Relaxed point defects in Sr5Cu6O8 (Im-3m)

Each is one defect in a periodic cell, named by the atoms that it adds and removes. Nearby atoms may have rearranged, and its site needn't be the most stable one. Unless it was free, the lattice is the bulk crystal's, which may come from another functional.

One O vacancy (Cu24O31Sr20, charge +2), relaxed in r2SCAN:
75
Lattice="0 0 -10.3624 0 10.3624 0 10.3624 0 0" pbc="T T T"
Sr 10.343 7.731 -10.352
O 7.853 7.82 -10.361
Sr 7.763 10.329 -10.36
O 10.35 0.015 -10.294
O 2.426 2.538 -10.26
O 7.885 2.515 -10.318
Cu 3.693 3.884 -10.331
Cu 3.817 6.567 -10.349
O 2.476 7.826 -10.322
Sr 2.575 10.342 -10.331
Cu 1.415 5.068 -9.19
Cu 5.167 8.838 -9.076
Cu 5.163 1.283 -9.013
Cu 9.065 5.069 -8.993
O 2.447 0.011 -7.802
O 7.871 0.003 -7.826
Sr 7.617 2.552 -7.772
Sr 5.179 5.15 -7.765
Sr 2.564 7.731 -7.752
Sr 7.765 7.713 -7.793
O 10.346 7.824 -7.833
Sr 10.339 10.211 -7.761
Sr 2.694 2.549 -7.72
O 5.151 2.62 -7.724
O 7.738 5.104 -7.74
O 5.159 7.61 -7.703
O 2.388 5.116 -7.614
Cu 0.372 5.175 -7.01
Cu 3.748 10.32 -6.484
Cu 6.592 10.316 -6.49
Cu 10.315 7.435 -5.979
O 0.011 0.094 -5.179
Cu 1.338 1.47 -5.19
Cu 9.069 1.486 -5.229
Sr 5.197 2.567 -5.161
O 2.699 2.683 -5.184
O 7.693 2.671 -5.237
O 5.184 5.138 -5.235
Sr 7.872 5.143 -5.221
O 2.683 7.717 -5.175
Sr 5.202 7.715 -5.19
O 7.733 7.689 -5.22
Cu 1.54 9.175 -5.166
Cu 8.801 9.205 -5.176
O 5.173 10.319 -5.166
O 0.033 5.115 -5.051
Sr 2.604 5.169 -5.093
Cu 0.024 3.722 -3.775
Cu 3.808 10.316 -3.775
Cu 6.536 10.307 -3.779
Cu 0.019 6.455 -3.741
O 5.186 2.611 -2.671
O 7.677 5.132 -2.74
O 5.192 7.633 -2.697
Sr 2.624 2.544 -2.569
Sr 7.75 2.545 -2.612
O 2.732 5.14 -2.645
Sr 5.217 5.136 -2.614
Sr 2.607 7.74 -2.576
Sr 7.778 7.718 -2.609
Sr 0.005 10.268 -2.59
O 0.007 2.378 -2.527
O 0.012 7.774 -2.476
O 2.498 10.327 -2.479
O 7.873 10.317 -2.516
Cu 5.181 1.232 -1.453
Cu 1.34 5.14 -1.463
Cu 8.979 5.131 -1.466
Cu 5.188 8.913 -1.381
Sr 10.337 2.528 -0.177
O 10.329 5.122 -0.103
Cu 6.607 3.853 -0.008
O 5.162 5.16 -0.005
Cu 6.471 6.603 -0.019
O 5.169 10.289 -0.013

One O vacancy (Cu24O31Sr20, charge +1, atomic moments summing to 0.6 μB), relaxed in r2SCAN:
75
Lattice="0 0 -10.3624 0 10.3624 0 10.3624 0 0" pbc="T T T"
O 5.169 10.316 -10.359
Sr 2.57 0.001 -10.343
Sr 7.766 0.006 -10.347
O 10.347 0.065 -10.297
O 2.446 2.527 -10.31
O 7.856 2.544 -10.326
Sr 10.34 7.776 -10.348
O 2.467 7.856 -10.338
O 7.835 7.855 -10.347
Cu 1.422 5.097 -9.061
Cu 5.184 1.286 -8.962
Cu 9.035 5.096 -9.007
Cu 5.172 8.902 -9.026
O 2.481 0.016 -7.811
O 7.889 0.03 -7.828
Sr 7.672 2.593 -7.756
Sr 5.184 5.165 -7.768
Sr 2.588 7.75 -7.764
Sr 7.76 7.745 -7.779
O 10.354 7.885 -7.844
Sr 0.001 10.275 -7.762
Sr 2.698 2.571 -7.74
O 5.185 2.633 -7.693
O 2.656 5.142 -7.682
O 7.69 5.159 -7.743
O 5.172 7.65 -7.681
Cu 0.07 4.423 -7.099
Cu 3.783 10.328 -6.495
Cu 6.601 10.343 -6.502
Cu 0.003 6.845 -6.31
Cu 1.383 1.32 -5.213
Cu 8.976 1.313 -5.218
O 2.664 2.632 -5.19
Sr 5.188 2.566 -5.161
O 7.703 2.634 -5.203
Sr 2.581 5.146 -5.164
O 5.193 5.13 -5.205
Sr 7.82 5.144 -5.205
O 7.693 7.649 -5.193
O 2.681 7.653 -5.181
Sr 5.19 7.72 -5.174
Cu 1.354 8.925 -5.176
Cu 9.014 8.925 -5.179
O 0.002 10.331 -5.174
O 5.191 10.322 -5.16
O 0.023 5.272 -5.117
Cu 3.839 10.349 -3.759
Cu 6.543 10.349 -3.763
Cu 0.005 3.975 -3.656
Cu 0.005 6.602 -3.734
O 5.183 2.635 -2.667
O 2.731 5.165 -2.684
O 7.694 5.167 -2.714
O 5.182 7.654 -2.675
Sr 0.003 0.01 -2.577
Sr 2.598 2.569 -2.595
Sr 7.761 2.582 -2.6
Sr 5.214 5.154 -2.613
Sr 2.602 7.777 -2.582
Sr 7.762 7.764 -2.585
O 2.504 0.002 -2.488
O 7.868 0.005 -2.486
O 0.001 2.519 -2.509
O -0.001 7.906 -2.447
Cu 9.099 5.184 -1.531
Cu 5.178 1.264 -1.436
Cu 1.407 5.181 -1.42
Cu 5.18 8.923 -1.348
Sr 10.341 2.601 -0.101
O 0.02 5.195 -0.075
Cu 6.531 3.831 -0.001
Cu 3.682 3.896 -0.005
O 5.142 5.185 -0.013
Cu 3.762 6.552 -0.003
Cu 6.438 6.648 -0.003

One Sr vacancy (Cu24O32Sr19, charge -2), loosely relaxed in r2SCAN:
75
Lattice="0 0 -10.3624 0 10.3624 0 10.3624 0 0" pbc="T T T"
Sr 7.713 10.355 -10.359
Cu 5.117 1.377 -9.03
Cu 1.361 5.179 -8.968
Cu 8.991 5.182 -8.991
Cu 5.114 9.029 -9.002
O 7.888 0.002 -7.856
Sr 2.599 2.514 -7.85
O 10.351 2.5 -7.863
Sr 2.601 7.847 -7.853
O 10.352 7.862 -7.864
Sr 0.037 10.36 -7.857
Sr 7.781 2.574 -7.791
Sr 5.153 5.189 -7.765
Sr 7.781 7.793 -7.796
O 5.187 2.672 -7.702
O 2.68 5.182 -7.665
O 7.678 5.183 -7.682
O 5.186 7.707 -7.701
O 2.437 0 -7.579
Cu 0.036 3.803 -6.563
Cu 0.037 6.563 -6.561
Cu 3.865 0 -6.478
Cu 6.633 0.001 -6.531
O 5.287 0.002 -5.181
O 10.348 0 -5.186
Cu 1.361 1.397 -5.184
Cu 8.989 1.37 -5.186
Sr 5.157 2.601 -5.183
O 2.679 2.702 -5.183
O 7.68 2.682 -5.187
O 0.02 5.182 -5.182
Sr 2.609 5.188 -5.183
O 5.213 5.18 -5.187
Sr 7.79 5.183 -5.179
O 2.681 7.664 -5.186
O 7.678 7.681 -5.187
Sr 5.154 7.758 -5.179
Cu 1.36 8.965 -5.185
Cu 8.988 8.993 -5.186
Cu 3.862 0.002 -3.889
Cu 6.627 0.001 -3.824
Cu 0.033 3.803 -3.802
Cu 0.035 6.562 -3.804
O 2.432 0.001 -2.79
O 5.183 2.67 -2.669
O 2.68 5.18 -2.702
O 7.679 5.184 -2.682
O 5.185 7.706 -2.663
Sr 7.775 2.58 -2.585
Sr 5.157 5.188 -2.608
Sr 7.776 7.788 -2.58
O 7.891 0.002 -2.506
Sr 2.596 2.515 -2.52
O 10.348 2.5 -2.501
Sr 2.601 7.848 -2.517
O 10.35 7.862 -2.501
Sr 0.041 10.36 -2.514
Cu 5.116 1.365 -1.351
Cu 1.361 5.179 -1.398
Cu 8.988 5.182 -1.37
Cu 5.117 9.031 -1.366
O 5.146 0.008 -0.002
O 10.134 0.001 -0.005
Sr 0.048 2.51 0.001
O 7.895 2.5 -0.005
O 2.442 2.774 -0.004
Cu 6.623 3.81 -0.003
Cu 3.886 3.855 -0.004
O 5.29 5.173 -0.004
O 10.348 5.178 -0.001
Cu 3.843 6.441 -0.003
Cu 6.636 6.524 -0.002
O 2.43 7.561 -0.004
Sr 0.035 7.854 0
O 7.887 7.853 -0.005

One Cu vacancy (Cu23O32Sr20, charge -1), loosely relaxed in r2SCAN:
75
Lattice="0 0 -10.3624 0 10.3624 0 10.3624 0 0" pbc="T T T"
Sr 2.574 0.01 -10.351
Cu 3.826 3.761 -10.355
Cu 6.536 3.765 -10.354
Cu 3.785 6.505 -10.353
Cu 6.575 6.503 -10.352
O 2.524 7.852 -10.355
O 7.836 7.85 -10.354
O 5.182 0.024 -10.339
Sr 7.793 0.013 -10.349
Sr 10.36 7.798 -10.311
Cu 1.488 5.2 -9.17
Cu 8.868 5.199 -9.17
Cu 5.179 1.403 -8.961
Cu 5.181 9.025 -8.941
O 0.003 2.346 -8.015
O 2.502 10.334 -7.871
O 7.856 10.333 -7.87
Sr 5.175 5.143 -7.755
Sr 2.586 7.745 -7.767
Sr 7.779 7.748 -7.768
O 0.001 7.817 -7.826
Sr 10.358 10.344 -7.777
Sr 2.404 2.623 -7.741
Sr 7.966 2.616 -7.746
O 5.182 2.691 -7.671
O 2.653 5.18 -7.736
O 7.703 5.177 -7.734
O 5.182 7.666 -7.691
Cu 3.826 0.007 -6.6
Cu 6.537 0.008 -6.595
Cu 0 6.821 -6.269
Cu 1.488 1.191 -5.162
Cu 8.867 1.191 -5.164
O 2.653 2.626 -5.182
Sr 5.175 2.607 -5.219
O 7.703 2.628 -5.185
Sr 2.483 5.135 -5.228
Sr 7.885 5.137 -5.226
O 5.184 5.165 -5.197
O 2.702 7.65 -5.173
O 7.655 7.649 -5.174
Sr 5.177 7.729 -5.186
Cu 1.332 8.885 -5.162
Cu 9.029 8.882 -5.161
O 10.36 10.3 -5.158
O 5.179 10.352 -5.205
O 0.001 5.402 -4.96
Cu 3.785 0.009 -3.856
Cu 6.575 0.009 -3.859
Cu 0 6.71 -3.652
Cu 0 4.093 -3.542
O 5.183 2.672 -2.697
O 2.702 5.189 -2.713
O 7.656 5.188 -2.713
O 5.182 7.712 -2.651
Sr 10.359 0.05 -2.565
Sr 2.588 2.597 -2.616
Sr 7.78 2.593 -2.614
Sr 5.177 5.176 -2.632
Sr 2.618 7.787 -2.575
Sr 7.746 7.788 -2.574
O 2.523 0.008 -2.51
O 7.836 0.007 -2.511
O 0.001 2.536 -2.545
O 0.001 7.99 -2.372
Cu 1.332 5.2 -1.478
Cu 9.029 5.201 -1.48
Cu 5.181 1.423 -1.337
Cu 5.182 9.018 -1.345
O 10.36 5.204 -0.063
O 2.502 2.49 -0.029
O 7.856 2.491 -0.029
Sr 10.358 2.586 -0.017
O 5.179 5.156 -0.01
O 0.002 10.337 -0.026

One interstitial O atom (Cu24O33Sr20, charge -2), loosely relaxed in r2SCAN:
77
Lattice="0 0 -10.3624 0 10.3624 0 10.3624 0 0" pbc="T T T"
O 2.518 2.468 -10.357
O 2.531 7.761 -10.355
Sr 0.036 2.422 -10.347
O 0.008 5.087 -10.335
O 7.894 7.782 -10.318
Sr 2.763 10.284 -10.332
O 10.322 10.262 -10.293
Cu 5.304 1.884 -9.302
Cu 9.008 5.061 -8.969
Cu 1.325 5.132 -8.919
O 6.406 0.446 -8.454
Cu 5.443 9.278 -8.21
O 0.046 2.423 -7.898
O 0.019 7.747 -7.868
O 2.605 10.326 -7.881
Sr 2.665 2.575 -7.785
Sr 5.203 5.161 -7.771
Sr 7.834 7.627 -7.777
Sr 2.648 7.728 -7.787
Sr 7.77 2.427 -7.735
O 7.71 5.118 -7.666
O 2.677 5.166 -7.673
O 5.137 7.555 -7.701
Sr 0.16 10.263 -7.68
O 5.11 2.791 -7.601
O 8.408 0.196 -6.678
Cu 0.052 6.318 -6.695
Cu 0.04 3.654 -6.535
Cu 3.73 0 -6.428
Cu 6.435 0.129 -6.403
Cu 8.204 9.202 -5.434
Cu 9.28 1.555 -5.243
Sr 5.229 2.642 -5.185
O 0.053 5.074 -5.197
Sr 7.803 5.096 -5.168
Sr 2.645 5.229 -5.171
O 5.217 5.201 -5.181
O 2.744 7.669 -5.181
Sr 5.228 7.775 -5.214
O 0.363 0.135 -5.107
Cu 1.568 1.511 -5.14
O 7.732 2.67 -5.127
O 2.802 2.829 -5.149
O 7.719 7.476 -5.08
Cu 1.733 9.201 -5.142
O 5.021 0.082 -5.01
Cu 0.04 3.555 -3.94
Cu 3.689 0.008 -3.683
Cu 0.028 6.293 -3.676
Cu 6.479 10.336 -3.747
O 5.201 7.585 -2.783
O 5.219 2.801 -2.746
Sr 10.348 10.276 -2.658
Sr 7.835 2.537 -2.627
O 7.718 5.124 -2.649
O 2.676 5.167 -2.64
Sr 5.208 5.201 -2.624
Sr 2.583 7.721 -2.579
Sr 7.823 7.704 -2.618
O 7.887 10.306 -2.554
Sr 2.584 2.605 -2.545
O 0.016 7.731 -2.505
O 0.041 2.448 -2.446
O 2.4 10.326 -2.39
Cu 5.175 9.109 -1.806
Cu 5.187 1.463 -1.531
Cu 1.36 5.143 -1.345
Cu 8.976 5.121 -1.308
O 5.146 10.358 -0.468
Sr 7.64 10.281 -0.079
O 7.941 2.465 -0.019
Cu 3.939 3.658 -0.006
Cu 6.627 3.755 -0.011
O 5.231 5.138 -0.036
Cu 3.778 6.407 -0.014
Cu 6.655 6.428 -0.009
Sr 0.027 7.762 -0.001

One interstitial O atom (Cu24O33Sr20, charge -1, atomic moments summing to 1 μB), loosely relaxed in r2SCAN:
77
Lattice="0 0 -10.3624 0 10.3624 0 10.3624 0 0" pbc="T T T"
Sr 0.024 7.741 -10.357
O 2.537 7.748 -10.35
O 0.01 5.08 -10.342
O 7.886 7.773 -10.319
Sr 2.696 10.28 -10.33
O 10.314 10.255 -10.293
Cu 5.267 1.609 -9.309
Cu 9.009 5.052 -8.98
Cu 1.328 5.127 -8.93
O 6.49 0.35 -8.372
Cu 5.464 9.21 -8.163
O 0.033 2.427 -7.906
O 10.356 7.763 -7.858
O 2.597 10.314 -7.878
Sr 7.777 2.454 -7.756
Sr 2.635 2.561 -7.809
O 5.132 2.719 -7.758
Sr 5.197 5.132 -7.771
Sr 7.823 7.562 -7.788
Sr 2.634 7.718 -7.781
O 7.706 5.084 -7.676
O 2.676 5.15 -7.68
O 5.117 7.51 -7.663
Sr 0.147 10.273 -7.676
Cu 0.048 6.333 -6.692
Cu 0.042 3.677 -6.556
O 8.407 0.293 -6.545
Cu 6.452 0.132 -6.377
Cu 3.713 10.355 -6.417
Cu 8.221 9.2 -5.43
Cu 9.312 1.585 -5.255
Cu 1.599 1.518 -5.159
Sr 5.245 2.665 -5.231
O 2.827 2.836 -5.194
O 0.051 5.085 -5.202
Sr 7.798 5.11 -5.165
Sr 2.641 5.236 -5.174
O 5.213 5.212 -5.192
O 2.742 7.675 -5.17
Sr 5.218 7.777 -5.179
O 0.379 0.158 -5.113
O 7.756 2.691 -5.131
O 7.71 7.497 -5.082
Cu 1.735 9.206 -5.137
O 5.025 0.095 -5.012
Cu 0.037 3.588 -3.948
Cu 3.701 0.025 -3.672
Cu 0.031 6.315 -3.685
Cu 6.438 10.354 -3.702
O 5.215 2.84 -2.822
O 5.198 7.664 -2.707
Sr 10.348 10.273 -2.671
Sr 2.588 2.617 -2.569
Sr 7.823 2.567 -2.634
O 7.715 5.149 -2.646
O 2.675 5.172 -2.644
Sr 5.209 5.229 -2.625
Sr 2.594 7.727 -2.573
Sr 7.814 7.72 -2.603
O 7.882 10.317 -2.557
O 0.028 2.448 -2.49
O 0.015 7.74 -2.502
O 2.407 10.323 -2.387
Cu 5.167 9.206 -1.718
Cu 5.181 1.517 -1.605
Cu 1.362 5.149 -1.35
Cu 8.973 5.133 -1.306
O 5.139 0.175 -0.37
Sr 7.689 10.272 -0.094
Sr 0.043 2.429 -0.004
O 7.929 2.435 -0.014
O 2.533 2.454 -0.006
Cu 3.97 3.612 -0.02
Cu 6.601 3.709 -0.026
O 5.231 5.102 -0.028
Cu 3.752 6.359 -0.004
Cu 6.684 6.379 -0.02

One interstitial Sr atom (Cu24O32Sr21, charge +2), loosely relaxed in r2SCAN:
77
Lattice="0 0 -10.3624 0 10.3624 0 10.3624 0 0" pbc="T T T"
O 0.01 5.183 -10.269
Cu 6.542 6.586 -10.347
Cu 5.178 8.841 -9.166
Cu 5.15 1.446 -9.103
Cu 1.337 5.197 -8.87
Cu 9.081 5.169 -8.839
O 0 2.45 -7.985
O 2.514 0.023 -7.912
O 0.035 7.843 -7.932
Sr 2.629 2.614 -7.804
Sr 7.77 2.584 -7.829
O 5.209 2.683 -7.75
Sr 5.21 5.186 -7.751
Sr 2.621 7.799 -7.818
Sr 7.833 7.75 -7.767
Sr 0.036 10.342 -7.808
O 2.729 5.208 -7.683
O 5.244 7.704 -7.715
O 7.854 10.34 -7.731
O 7.698 5.171 -7.635
Cu 5.963 10.294 -7.42
Cu 0.043 3.86 -6.817
Cu 0.055 6.502 -6.669
Cu 3.71 0.018 -6.518
O 0.07 5.089 -5.386
Cu 9.624 2.12 -5.329
O 0.139 0.156 -5.242
Cu 1.578 1.378 -5.227
O 7.747 2.485 -5.225
Sr 5.217 2.588 -5.228
O 2.781 2.748 -5.204
Sr 2.62 5.23 -5.194
O 5.253 5.201 -5.174
Sr 7.84 5.17 -5.167
O 2.702 7.752 -5.24
Sr 5.201 7.774 -5.211
O 7.811 7.76 -5.165
Cu 1.456 9.118 -5.248
Sr 7.874 10.26 -5.217
O 5.117 10.359 -5.216
Cu 9.683 7.785 -4.62
Cu 3.706 0.014 -3.927
Cu 0.087 3.87 -3.926
Cu 5.952 0.088 -3.008
Cu 10.28 6.019 -2.874
O 7.839 0.018 -2.689
Sr 0.025 0.069 -2.66
O 5.24 2.693 -2.703
O 5.143 7.688 -2.701
Sr 2.546 7.787 -2.681
O 10.315 7.915 -2.737
O 2.488 0.027 -2.551
O 0.035 2.599 -2.603
Sr 2.625 2.623 -2.631
Sr 7.822 2.628 -2.637
O 2.653 5.213 -2.641
Sr 5.183 5.192 -2.628
O 7.728 5.213 -2.628
Sr 7.674 7.782 -2.537
Cu 5.176 1.539 -1.264
Cu 5.087 8.927 -1.344
Cu 1.502 5.202 -1.194
Cu 8.823 5.187 -1.128
O 10.334 0.003 -0.078
O 2.536 2.53 -0.051
O 7.86 2.509 -0.065
Sr 0.015 2.591 -0.071
Sr 0.006 7.803 -0.051
O 2.506 7.88 -0.078
Sr 2.546 0.018 -0.049
O 5.129 0.004 -0.04
Sr 7.776 0.017 -0.027
Cu 3.826 3.836 -0.021
Cu 6.548 3.806 -0.04
O 5.191 5.205 -0.004
Cu 3.818 6.589 -0.05
O 7.857 7.881 -0.001

One interstitial Sr atom (Cu24O32Sr21, charge +3, atomic moments summing to 1 μB), loosely relaxed in r2SCAN:
77
Lattice="0 0 -10.3624 0 10.3624 0 10.3624 0 0" pbc="T T T"
O 0.013 5.18 -10.258
Cu 6.554 6.578 -10.346
Cu 5.175 8.853 -9.162
Cu 5.146 1.443 -9.101
Cu 1.33 5.198 -8.856
Cu 9.076 5.166 -8.839
O 10.355 2.455 -7.965
O 2.495 0.014 -7.897
O 0.033 7.848 -7.926
Sr 2.616 2.613 -7.81
Sr 7.766 2.575 -7.829
Sr 5.212 5.193 -7.752
Sr 7.825 7.742 -7.772
Sr 2.627 7.784 -7.822
Sr 0.019 10.348 -7.826
O 5.203 2.668 -7.741
O 2.721 5.205 -7.673
O 5.242 7.726 -7.707
O 7.822 10.332 -7.726
O 7.699 5.166 -7.635
Cu 5.93 10.294 -7.399
Cu 0.038 3.873 -6.814
Cu 0.054 6.502 -6.682
Cu 3.671 0.015 -6.496
O 0.067 5.105 -5.385
Cu 9.677 2.107 -5.341
O 0.159 0.166 -5.244
Cu 1.622 1.363 -5.22
O 7.796 2.477 -5.233
Sr 5.239 2.595 -5.222
O 2.793 2.753 -5.199
Sr 2.62 5.238 -5.188
O 5.245 5.198 -5.171
Sr 7.828 5.178 -5.171
O 2.702 7.757 -5.237
Sr 5.201 7.761 -5.204
O 7.839 7.77 -5.165
Cu 1.476 9.128 -5.245
Sr 7.88 10.269 -5.217
O 5.087 10.357 -5.203
Cu 9.736 7.798 -4.678
Cu 3.666 0.013 -3.922
Cu 0.09 3.872 -3.934
Cu 5.932 0.091 -3.033
Cu 10.262 6.008 -2.879
O 10.301 7.906 -2.791
O 7.818 0.016 -2.696
O 5.248 2.679 -2.707
O 5.145 7.7 -2.704
Sr 2.546 7.775 -2.675
Sr 0.005 0.073 -2.649
O 0.04 2.598 -2.618
Sr 2.626 2.626 -2.612
Sr 7.831 2.623 -2.642
O 2.65 5.214 -2.627
Sr 5.192 5.189 -2.626
O 7.752 5.217 -2.631
Sr 7.679 7.783 -2.553
O 2.461 0.023 -2.546
Cu 5.178 1.53 -1.271
Cu 5.091 8.937 -1.349
Cu 1.479 5.205 -1.199
Cu 8.827 5.187 -1.118
O 7.863 2.511 -0.068
Sr 0.017 2.581 -0.064
O 2.513 7.876 -0.075
O 10.329 10.358 -0.079
Sr 2.538 0.028 -0.047
O 5.127 0.006 -0.041
Sr 7.775 0.02 -0.031
O 2.54 2.539 -0.043
Cu 3.847 3.826 -0.02
Cu 6.557 3.809 -0.043
O 5.198 5.204 -0.004
Cu 3.836 6.596 -0.045
Sr 0.001 7.803 -0.048
O 7.858 7.881 -0.005

One interstitial Sr atom (Cu24O32Sr21, charge +1, atomic moments summing to 0.8 μB), loosely relaxed in r2SCAN:
77
Lattice="0 0 -10.3624 0 10.3624 0 10.3624 0 0" pbc="T T T"
O 5.195 5.202 -10.361
O 7.848 7.892 -10.353
O 0.013 5.186 -10.255
Cu 6.544 6.588 -10.34
Cu 5.181 8.837 -9.164
Cu 5.151 1.455 -9.101
Cu 1.344 5.19 -8.87
Cu 9.083 5.168 -8.831
O 0.002 2.435 -7.992
O 0.037 7.86 -7.953
O 2.519 0.011 -7.91
Sr 2.617 2.608 -7.803
Sr 7.778 2.587 -7.818
Sr 7.839 7.74 -7.759
Sr 2.617 7.781 -7.825
Sr 0.04 10.34 -7.817
O 5.207 2.692 -7.744
O 2.738 5.199 -7.681
Sr 5.213 5.186 -7.746
O 5.243 7.688 -7.718
O 7.87 10.336 -7.73
O 7.691 5.167 -7.634
Cu 5.97 10.301 -7.438
Cu 0.045 3.853 -6.836
Cu 0.055 6.509 -6.693
Cu 3.735 0.002 -6.529
O 0.057 5.083 -5.418
Cu 9.66 2.145 -5.31
Cu 1.445 9.101 -5.255
O 0.144 0.152 -5.249
Cu 1.587 1.368 -5.23
O 7.76 2.479 -5.223
Sr 5.233 2.592 -5.22
O 2.79 2.739 -5.208
Sr 2.579 5.222 -5.182
O 5.238 5.198 -5.179
Sr 7.85 5.171 -5.16
O 2.708 7.748 -5.25
Sr 5.199 7.772 -5.21
O 7.762 7.774 -5.159
Sr 7.882 10.27 -5.21
O 5.132 10.356 -5.223
Cu 9.684 7.778 -4.659
Cu 3.728 0.003 -3.928
Cu 0.061 3.9 -3.865
Cu 5.955 0.087 -2.98
Cu 10.26 6.069 -2.872
O 7.85 0.029 -2.683
Sr 0.021 0.066 -2.664
O 5.24 2.695 -2.703
O 5.124 7.676 -2.704
Sr 2.518 7.773 -2.691
O 10.274 7.977 -2.721
O 2.496 0.018 -2.561
O 0.037 2.548 -2.588
Sr 2.623 2.626 -2.63
Sr 7.83 2.642 -2.637
O 2.715 5.196 -2.63
Sr 5.181 5.181 -2.623
O 7.664 5.218 -2.621
Sr 7.673 7.79 -2.544
Cu 5.081 8.921 -1.351
Cu 5.175 1.548 -1.259
Cu 1.495 5.203 -1.224
Cu 8.783 5.214 -1.117
Sr 2.546 0.017 -0.054
O 10.336 0.01 -0.072
O 7.865 2.499 -0.058
Sr 0.022 2.61 -0.076
Cu 3.829 6.6 -0.054
Sr 0.002 7.797 -0.067
O 2.513 7.886 -0.082
O 5.129 0.005 -0.037
Sr 7.779 0.012 -0.031
O 2.545 2.523 -0.045
Cu 3.842 3.824 -0.016
Cu 6.562 3.804 -0.038

One interstitial Cu atom (Cu25O32Sr20, charge +1), loosely relaxed in r2SCAN:
77
Lattice="0 0 -10.3624 0 10.3624 0 10.3624 0 0" pbc="T T T"
O 5.199 5.203 -10.351
O 7.852 7.891 -10.361
O 5.142 0.017 -10.269
Cu 6.566 6.57 -10.331
Cu 1.313 5.207 -8.984
Cu 8.975 5.213 -9.004
Cu 5.167 1.341 -8.863
Cu 5.15 9.074 -8.85
O 2.372 0.007 -7.996
O 7.777 0.035 -7.904
O 10.348 2.488 -7.913
Sr 2.587 2.645 -7.829
Sr 7.771 2.629 -7.804
Sr 2.565 7.777 -7.801
Sr 7.764 7.825 -7.76
O 10.331 7.816 -7.843
Sr 10.299 10.361 -7.766
O 5.193 2.735 -7.671
O 2.643 5.222 -7.715
Sr 5.177 5.22 -7.735
O 7.689 5.24 -7.688
O 5.176 7.7 -7.636
Cu 3.652 0.041 -6.711
Cu 6.379 0.038 -6.695
Cu 0.005 6.346 -6.713
Cu 0.014 3.681 -6.52
O 4.97 0.053 -5.385
O 0.212 0.212 -5.234
Cu 1.531 1.531 -5.221
Cu 9.166 1.52 -5.214
Sr 5.248 2.582 -5.184
O 7.767 2.727 -5.211
O 2.811 2.818 -5.19
O 0.041 5.084 -5.195
Sr 7.779 5.224 -5.213
Sr 2.637 5.251 -5.209
O 5.231 5.255 -5.153
O 2.681 7.775 -5.192
Sr 5.179 7.853 -5.166
O 7.743 7.904 -5.17
Cu 1.499 9.176 -5.228
Cu 9.658 8.104 -5.144
Cu 7.774 9.795 -4.606
Cu 3.674 0.048 -3.995
Cu 0.034 3.663 -3.893
Cu 0.021 6.316 -3.65
Cu 5.885 10.361 -2.945
O 2.666 5.223 -2.691
O 7.691 5.185 -2.711
Sr 10.357 10.342 -2.676
O 7.8 10.358 -2.713
O 2.497 0.016 -2.588
Sr 2.623 2.627 -2.601
Sr 7.788 2.583 -2.641
O 5.218 2.662 -2.64
Sr 5.178 5.193 -2.605
O 5.196 7.721 -2.625
Sr 2.591 7.798 -2.613
O 0.011 2.454 -2.512
Sr 7.769 7.722 -2.532
O 10.345 7.806 -2.538
Cu 1.347 5.199 -1.405
Cu 8.977 5.154 -1.389
Cu 5.177 1.537 -1.165
Cu 5.159 8.854 -1.154
Sr 2.543 0.017 -0.057
O 7.854 2.507 -0.055
O 10.316 10.345 -0.08
Sr 7.769 0.023 -0.038
O 2.539 2.53 -0.044
Sr 0.004 2.562 -0.027
Cu 3.868 3.801 -0.024
Cu 6.568 3.823 -0.028
O 10.343 5.173 -0.022
Cu 3.831 6.583 -0.018
Sr 0.002 7.796 -0.004
O 2.513 7.87 -0.04

One interstitial Cu atom (Cu25O32Sr20, charge +2, atomic moments summing to 1 μB), relaxed in r2SCAN:
77
Lattice="0 0 -10.3624 0 10.3624 0 10.3624 0 0" pbc="T T T"
O 5.201 5.203 -10.348
Cu 6.568 6.571 -10.329
O 5.144 0.017 -10.246
Cu 1.317 5.203 -8.982
Cu 8.979 5.207 -9.003
Cu 5.172 1.331 -8.832
Cu 5.154 9.071 -8.835
O 2.373 0.007 -7.993
O 7.779 0.031 -7.899
O 10.342 2.468 -7.904
Sr 2.591 2.641 -7.821
Sr 7.77 2.638 -7.814
Sr 2.562 7.782 -7.798
Sr 7.769 7.814 -7.767
O 10.328 7.805 -7.832
Sr 10.305 10.342 -7.77
O 5.202 2.724 -7.652
O 2.636 5.218 -7.704
Sr 5.178 5.212 -7.741
O 7.701 5.234 -7.68
O 5.184 7.7 -7.625
Cu 3.666 0.036 -6.727
Cu 6.363 0.038 -6.734
Cu 0.004 6.339 -6.702
Cu 0.01 3.651 -6.513
O 4.984 0.053 -5.398
O 0.198 0.218 -5.231
Cu 1.515 1.547 -5.214
Cu 9.183 1.556 -5.219
Sr 5.242 2.596 -5.167
O 7.767 2.72 -5.209
O 2.809 2.812 -5.186
O 0.035 5.063 -5.199
Sr 2.638 5.241 -5.194
Sr 7.773 5.222 -5.196
O 5.232 5.264 -5.155
O 2.676 7.781 -5.192
Sr 5.17 7.855 -5.154
O 7.747 7.972 -5.155
Cu 1.504 9.189 -5.226
Cu 9.667 8.109 -5.144
Cu 7.772 9.894 -4.709
Cu 3.675 0.047 -4.01
Cu 0.029 3.65 -3.893
Cu 0.017 6.306 -3.659
Cu 5.872 0.007 -2.939
O 7.793 10.344 -2.79
O 2.663 5.218 -2.688
O 7.695 5.187 -2.708
Sr 0.016 10.335 -2.669
O 2.507 0.013 -2.599
Sr 2.618 2.616 -2.597
O 5.217 2.645 -2.629
Sr 7.775 2.595 -2.63
Sr 5.181 5.191 -2.601
O 5.199 7.741 -2.621
Sr 2.585 7.797 -2.612
O 10.335 7.805 -2.564
O 10.36 2.445 -2.517
Sr 7.766 7.732 -2.545
Cu 1.345 5.194 -1.406
Cu 8.98 5.154 -1.388
Cu 5.176 1.527 -1.153
Cu 5.158 8.864 -1.146
Sr 2.54 0.012 -0.06
O 10.308 10.341 -0.08
Sr 7.768 0.015 -0.039
O 2.549 2.524 -0.035
O 7.846 2.501 -0.05
Sr 0.009 2.564 -0.03
Cu 3.868 3.803 -0.019
Cu 6.566 3.824 -0.023
O 10.346 5.169 -0.02
Cu 3.837 6.587 -0.013
Sr 0.005 7.786 -0.013
O 2.52 7.869 -0.037
O 7.851 7.892 -0.001
